Relaxed crystal structures

BeSiO3 (Cc), relaxed in r2SCAN:
{"group": "Cc", "cell": {"a": 8.163, "b": 6.128, "c": 4.743, "beta": 94.02}, "sites": [["Be", "4a", 0.399, -0.0052, 0.332], ["Si", "4a", 0.0888, 0.1345, 0.0346], ["O", "4a", 0.2888, 0.1238, 0.0691], ["O", "4a", 0.0037, 0.3671, 0.0946], ["O", "4a", 0.0263, 0.9324, 0.2177]]}

LiPO3 (Cc), relaxed in r2SCAN:
{"group": "Cc", "cell": {"a": 8.845, "b": 6.309, "c": 4.939, "beta": 92.7}, "sites": [["Li", "4a", 0.401, -0.0068, 0.305], ["P", "4a", 0.0948, 0.1311, 0.0317], ["O", "4a", 0.2632, 0.1266, 0.0471], ["O", "4a", 1.0145, 0.3361, 0.0599], ["O", "4a", 0.0309, 0.9693, 0.251]]}

LiPO3 (I-42d), relaxed in r2SCAN:
{"group": "I-42d", "cell": {"a": 9.879, "c": 4.664}, "sites": [["Li", "4a", 0, 0, 0], ["Li", "4b", 0, 0, 0.5], ["P", "8d", 0.1539, 0.25, 0.125], ["O", "8d", 0.8055, 0.25, 0.125], ["O", "16e", 0.0798, 0.1299, 0.2371]]}

BeSiO3 (I-42d), relaxed in r2SCAN:
{"group": "I-42d", "cell": {"a": 9.415, "c": 4.602}, "sites": [["Be", "4a", 0, 0, 0], ["Be", "4b", 0, 0, 0.5], ["Si", "8d", 0.1476, 0.25, 0.125], ["O", "8d", 0.8093, 0.25, 0.125], ["O", "16e", 0.0601, 0.1114, 0.2423]]}
